Relaxed structures: C2/m TaAs2(20-1) on Fd-3m C(110)

3 cells of TaAs2(20-1) on 8 of C(110), with [1-32] along [1-1-2]; the film is strained by +4.7% and −1.5% in the plane and −0.4% along its normal. The learned potential PET-MAD placed the film on the substrate, for up to three pairs of terminations. DFT then relaxed up to 6 Å on each side of the interface, with the rest of the substrate held and the rest of the film rigid, and the same atoms of each slab alone.

The interface (36 As, 176 C, 16 H and 18 Ta atoms), relaxed in r2SCAN+rVV10:
246
Lattice="5.0329 7.1176 0 -5.0329 7.1176 0 0 0 40.32" pbc="T T F"
H -0.001 1.197 6.692
H -1.259 3.25 6.692
H 1.258 3.25 6.692
H -2.518 4.755 6.692
H -0.001 4.755 6.692
H 2.515 4.755 6.692
H -3.775 6.809 6.692
H -1.259 6.809 6.692
H 1.258 6.809 6.692
H 3.774 6.809 6.692
H -2.518 8.314 6.692
H -0.001 8.314 6.692
H 2.515 8.314 6.692
H -1.259 10.368 6.692
H 1.257 10.368 6.692
H -0.001 11.873 6.692
C 0 1.797 7.603
C -1.258 2.65 7.604
C 1.258 2.65 7.604
C -2.517 5.356 7.603
C 0 5.356 7.603
C 2.516 5.356 7.603
C -3.775 6.209 7.604
C -1.258 6.209 7.604
C 1.258 6.209 7.604
C 3.775 6.209 7.604
C -2.517 8.915 7.603
C 0 8.915 7.603
C 2.516 8.915 7.603
C -1.258 9.768 7.604
C 1.258 9.768 7.604
C 0 12.474 7.603
C 0 0.886 8.832
C -1.259 3.561 8.832
C 1.258 3.561 8.832
C -2.517 4.444 8.832
C 0 4.444 8.832
C 2.516 4.444 8.832
C -3.775 7.12 8.832
C -1.259 7.12 8.832
C 1.258 7.12 8.832
C 3.774 7.12 8.832
C -2.517 8.003 8.832
C 0 8.003 8.832
C 2.516 8.003 8.832
C -1.259 10.679 8.832
C 1.258 10.679 8.832
C 0 11.562 8.832
C 0 1.778 10.088
C -1.259 2.669 10.088
C 1.258 2.669 10.088
C -2.516 5.337 10.088
C 0 5.337 10.088
C 2.517 5.337 10.088
C -3.775 6.227 10.088
C -1.259 6.227 10.088
C 1.258 6.228 10.088
C 3.774 6.228 10.088
C -2.516 8.896 10.088
C 0 8.896 10.088
C 2.517 8.896 10.088
C -1.259 9.786 10.088
C 1.258 9.786 10.088
C 0 12.455 10.088
C 0 0.89 11.342
C -1.258 3.559 11.342
C 1.258 3.559 11.342
C -2.517 4.448 11.342
C 0 4.449 11.342
C 2.517 4.448 11.342
C -3.775 7.118 11.342
C -1.258 7.118 11.342
C 1.258 7.118 11.342
C 3.775 7.118 11.342
C -2.516 8.007 11.342
C 0 8.007 11.342
C 2.516 8.007 11.342
C -1.258 10.676 11.342
C 1.258 10.676 11.342
C 0 11.566 11.342
C 0 1.779 12.6
C -1.258 2.669 12.6
C 1.258 2.669 12.6
C -2.517 5.338 12.6
C 0 5.338 12.6
C 2.517 5.338 12.6
C -3.775 6.228 12.6
C -1.258 6.228 12.6
C 1.258 6.228 12.6
C 3.775 6.228 12.6
C -2.517 8.897 12.6
C 0 8.897 12.6
C 2.516 8.897 12.6
C -1.258 9.787 12.6
C 1.258 9.787 12.6
C 0 12.456 12.6
C 0 0.89 13.859
C -1.258 3.559 13.859
C 1.258 3.559 13.859
C -2.517 4.448 13.859
C 0 4.449 13.859
C 2.517 4.448 13.859
C -3.775 7.118 13.859
C -1.258 7.118 13.859
C 1.258 7.118 13.859
C 3.775 7.118 13.859
C -2.516 8.007 13.859
C 0 8.007 13.859
C 2.516 8.007 13.859
C -1.258 10.676 13.859
C 1.258 10.676 13.859
C 0 11.566 13.859
C 0 1.779 15.117
C -1.258 2.669 15.117
C 1.258 2.669 15.117
C -2.517 5.338 15.117
C 0 5.338 15.117
C 2.517 5.338 15.117
C -3.775 6.228 15.117
C -1.258 6.228 15.117
C 1.258 6.228 15.117
C 3.775 6.228 15.117
C -2.517 8.897 15.117
C 0 8.897 15.117
C 2.516 8.897 15.117
C -1.258 9.787 15.117
C 1.258 9.787 15.117
C 0 12.456 15.117
C 0 0.89 16.375
C -1.258 3.559 16.375
C 1.258 3.559 16.375
C -2.517 4.448 16.375
C 0 4.449 16.375
C 2.517 4.448 16.375
C -3.775 7.118 16.375
C -1.258 7.118 16.375
C 1.258 7.118 16.375
C 3.775 7.118 16.375
C -2.516 8.007 16.375
C 0 8.007 16.375
C 2.516 8.007 16.375
C -1.258 10.676 16.375
C 1.258 10.676 16.375
C 0 11.566 16.375
C -0.001 1.783 17.597
C -1.257 2.672 17.624
C 1.256 2.672 17.624
C -2.515 5.327 17.638
C -0.001 5.347 17.638
C 2.513 5.329 17.639
C -3.77 6.206 17.622
C -1.258 6.234 17.637
C 1.256 6.236 17.639
C 3.771 6.205 17.623
C -2.517 8.91 17.626
C 0.001 8.912 17.644
C 2.516 8.909 17.627
C -1.254 9.796 17.65
C 1.256 9.797 17.651
C 0.001 12.437 17.658
C 0 0.829 18.817
C -3.772 7.117 18.839
C 3.773 7.116 18.84
C -1.247 3.569 18.897
C 1.248 3.572 18.895
C -2.511 4.427 18.927
C -0.001 4.441 18.905
C 2.513 4.428 18.928
C -1.259 7.165 18.903
C 1.258 7.166 18.905
C -2.533 8.014 18.87
C -0.001 8.035 18.91
C 2.534 8.013 18.871
C -1.269 10.669 18.956
C 1.269 10.671 18.956
C 0 11.556 18.991
C 0.001 1.768 19.92
C -1.185 2.593 20.06
C 1.185 2.596 20.058
C -2.487 5.394 20.092
C 0 5.402 20.083
C 2.487 5.397 20.091
C -3.749 6.239 20.076
C -1.254 6.196 20.053
C 1.253 6.197 20.054
C 3.75 6.239 20.077
C -2.598 8.891 20.119
C 2.597 8.89 20.12
C 0.001 8.902 20.197
C -1.312 9.726 20.199
C 1.313 9.729 20.199
C 0 12.563 20.249
As -3.283 7.595 21.64
As 3.283 7.596 21.64
As 0 3.244 21.772
As 0 7.764 21.868
As -1.627 10.59 22.002
As 1.627 10.59 22.002
Ta -1.542 5.567 22.159
Ta 1.541 5.567 22.159
Ta 0 12.507 22.585
Ta 0 1.231 23.516
Ta -1.712 8.438 23.692
Ta 1.712 8.438 23.692
As -1.602 3.335 24.12
As 1.602 3.336 24.12
As 0 10.456 24.261
As -3.332 6.388 24.397
As 3.333 6.388 24.397
As 0 6.494 24.447
As 0 0.946 26.266
As -1.674 8.098 26.326
As 1.673 8.098 26.326
As -1.674 4.084 26.537
As 1.681 4.084 26.537
As 0.003 11.202 26.537
Ta -3.357 6.102 27.132
Ta -0.001 6.102 27.132
Ta 3.354 6.102 27.132
Ta -3.355 9.048 28.208
Ta 0 9.049 28.208
Ta 3.356 9.049 28.208
As 0 3.948 28.802
As -1.678 11.066 28.802
As 1.677 11.066 28.802
As -1.678 7.015 29.039
As 1.677 7.015 29.039
As -0.001 14.132 29.039
As -3.358 8.758 30.872
As -0.002 8.758 30.872
As 3.353 8.758 30.872
As -0.001 4.722 31.206
As -1.679 11.84 31.206
As 1.677 11.84 31.206
Ta -1.68 6.752 31.769
Ta 1.675 6.752 31.769
Ta -0.002 13.869 31.769
Ta -0.007 2.527 32.737
Ta -1.684 9.645 32.737
Ta 1.671 9.645 32.737
As -1.681 4.491 33.372
As 1.675 4.491 33.372
As -0.003 11.609 33.372
As -3.36 7.764 33.671
As -0.005 7.764 33.671
As 3.351 7.764 33.671

The strained slab of C2/m TaAs2(20-1) alone (36 As and 18 Ta atoms), relaxed in r2SCAN+rVV10:
54
Lattice="5.0329 7.1176 0 -5.0329 7.1176 0 0 0 25.6" pbc="T T F"
As -3.356 7.385 6.777
As -0.001 7.385 6.777
As 3.355 7.385 6.777
As -0.001 3.556 7.055
As -1.678 10.674 7.055
As 1.677 10.674 7.055
Ta -1.678 5.501 7.73
Ta 1.677 5.501 7.73
Ta -0.001 12.618 7.73
Ta -0.001 1.264 8.688
Ta -1.678 8.381 8.688
Ta 1.677 8.381 8.688
As -1.678 3.298 9.235
As 1.677 3.298 9.235
As 0 10.415 9.235
As -3.356 6.417 9.584
As -0.001 6.417 9.584
As 3.354 6.417 9.584
As -0.001 0.982 11.424
As -1.678 8.099 11.424
As 1.677 8.099 11.424
As -1.675 4.073 11.67
As 1.681 4.073 11.67
As 0.003 11.191 11.67
Ta -3.357 6.091 12.264
Ta -0.002 6.091 12.264
Ta 3.354 6.091 12.264
Ta -3.355 9.038 13.341
Ta 0 9.038 13.341
Ta 3.355 9.038 13.341
As -0.001 3.937 13.935
As -1.678 11.055 13.935
As 1.677 11.055 13.935
As -1.679 7.004 14.172
As 1.677 7.004 14.172
As -0.001 14.121 14.172
As -3.358 8.747 16.004
As -0.003 8.747 16.004
As 3.353 8.747 16.004
As -0.001 4.711 16.338
As -1.679 11.829 16.338
As 1.677 11.829 16.338
Ta -1.68 6.741 16.901
Ta 1.675 6.741 16.901
Ta -0.003 13.858 16.901
Ta -0.007 2.516 17.869
Ta -1.685 9.634 17.869
Ta 1.67 9.634 17.869
As -1.681 4.48 18.504
As 1.674 4.48 18.504
As -0.003 11.598 18.504
As -3.36 7.754 18.804
As -0.005 7.754 18.804
As 3.35 7.754 18.804
